Relaxed structures: I4/mmm WSi2(001) on Fm-3m TaC(100)

5 cells of WSi2(001) on 5 of TaC(100), with [1-20] along [01-3]; the film is strained by −1.7% and −1.7% in the plane and +0.8% along its normal. The learned potential PET-MAD placed the film on the substrate, for up to three pairs of terminations. DFT then relaxed up to 6 Å on each side of the interface, with the rest of the substrate held and the rest of the film rigid, and the same atoms of each slab alone.

The interface (30 C, 30 Si, 30 Ta and 15 W atoms), relaxed in r2SCAN+rVV10:
105
Lattice="3.1504 6.3008 0 -6.3008 3.1504 0 0 0 38.4" pbc="T T F"
C -6.297 3.153 7.258
C -3.147 3.153 7.258
C 0.004 3.153 7.258
C -3.147 6.303 7.258
C 0.004 6.303 7.258
Ta -1.571 1.579 7.48
Ta -4.721 4.73 7.48
Ta -1.571 4.73 7.48
Ta 1.579 4.73 7.48
Ta -1.571 7.88 7.48
C -1.575 1.576 9.539
C -4.725 4.726 9.539
C -1.575 4.726 9.539
C 1.576 4.726 9.539
C -1.574 7.876 9.539
Ta 0 0 9.617
Ta -3.15 3.15 9.617
Ta 0 3.15 9.617
Ta -3.15 6.301 9.617
Ta 0 6.301 9.617
C 0 0 11.789
Ta -1.575 1.575 11.789
C -3.15 3.15 11.789
C 0 3.15 11.789
Ta -4.726 4.726 11.789
Ta -1.575 4.726 11.789
Ta 1.575 4.726 11.789
C -3.15 6.301 11.789
C 0 6.301 11.789
Ta -1.575 7.876 11.789
Ta -0.002 0.003 14.018
C -1.576 1.575 13.997
Ta -3.15 3.151 14.016
Ta 0.004 3.151 14.017
C -4.721 4.728 14.004
C -1.575 4.723 14.02
C 1.577 4.728 14.02
Ta -3.15 6.3 14.015
Ta -0.002 6.301 14.018
C -1.579 7.874 14.002
Ta -1.575 1.586 16.205
C -6.292 3.153 16.244
C 0.004 3.152 16.215
Ta -4.737 4.729 16.241
Ta -1.582 4.717 16.241
Ta 1.588 4.733 16.232
C -0.003 6.297 16.19
Ta -1.565 7.874 16.233
C -3.158 3.153 16.252
C -3.149 6.3 16.253
Ta 0.037 6.348 18.328
C -1.574 1.573 18.416
Ta -3.183 3.127 18.413
Ta -0.018 3.125 18.367
Ta -6.286 3.167 18.391
Ta -3.143 6.288 18.42
C -4.728 4.749 18.497
C -1.569 7.848 18.476
C -1.577 4.734 18.64
C 1.59 4.716 18.657
Si -2.099 4.854 20.633
Si 1.99 4.418 20.652
Si -0.415 2.393 20.803
Si -4.826 3.02 20.757
Si 0.203 6.859 20.816
W -2.65 2.766 21.979
W 2.458 6.501 22.004
W -0.081 4.615 22.114
W -4.47 5.279 22.099
W -2.045 7.099 22.061
Si -0.397 2.422 23.332
Si -4.824 3.043 23.321
Si 2.12 4.308 23.342
Si -2.306 4.929 23.332
Si 0.21 6.825 23.323
Si -2.615 2.736 24.654
Si -0.097 4.623 24.663
Si -4.504 5.252 24.652
Si 2.426 6.509 24.655
Si -1.985 7.14 24.652
W -0.41 2.417 25.957
W -4.82 3.047 25.957
W 2.111 4.307 25.957
W -2.3 4.937 25.957
W 0.22 6.828 25.957
Si -2.615 2.73 27.262
Si -0.094 4.62 27.262
Si -4.505 5.25 27.262
Si 2.426 6.511 27.262
Si -1.984 7.141 27.262
Si -0.407 2.415 28.577
Si -4.817 3.045 28.577
Si 2.113 4.305 28.577
Si -2.297 4.935 28.577
Si 0.223 6.826 28.577
W -2.613 2.732 29.826
W -0.093 4.622 29.826
W -4.503 5.252 29.826
W 2.428 6.512 29.826
W -1.983 7.142 29.826
Si -0.405 2.417 31.149
Si -4.816 3.047 31.149
Si 2.115 4.307 31.149
Si -2.296 4.937 31.149
Si 0.225 6.827 31.149

The strained slab of I4/mmm WSi2(001) alone (30 Si and 15 W atoms), relaxed in r2SCAN+rVV10:
45
Lattice="3.1504 6.3008 0 -6.3008 3.1504 0 0 0 24" pbc="T T F"
Si -0.409 2.427 6.849
Si -4.819 3.057 6.849
Si 2.111 4.317 6.849
Si -2.299 4.948 6.849
Si 0.221 6.838 6.848
W -2.614 2.742 8.096
W -0.094 4.633 8.096
W -4.504 5.263 8.096
W 2.426 6.523 8.096
W -1.984 7.153 8.096
Si -0.409 2.427 9.386
Si -4.82 3.057 9.386
Si 2.111 4.317 9.386
Si -2.299 4.947 9.386
Si 0.221 6.838 9.386
Si -2.615 2.742 10.704
Si -0.095 4.633 10.704
Si -4.505 5.263 10.704
Si 2.426 6.523 10.704
Si -1.985 7.153 10.704
W -0.41 2.427 12
W -4.82 3.058 12
W 2.111 4.318 12
W -2.3 4.948 12
W 0.22 6.838 12
Si -2.615 2.74 13.305
Si -0.094 4.631 13.305
Si -4.505 5.261 13.305
Si 2.426 6.521 13.305
Si -1.985 7.151 13.305
Si -0.407 2.425 14.62
Si -4.818 3.055 14.62
Si 2.113 4.316 14.62
Si -2.297 4.946 14.62
Si 0.223 6.836 14.62
W -2.613 2.742 15.868
W -0.093 4.632 15.868
W -4.504 5.262 15.868
W 2.427 6.523 15.868
W -1.983 7.153 15.868
Si -0.406 2.427 17.191
Si -4.816 3.057 17.191
Si 2.115 4.317 17.191
Si -2.296 4.947 17.191
Si 0.225 6.838 17.191
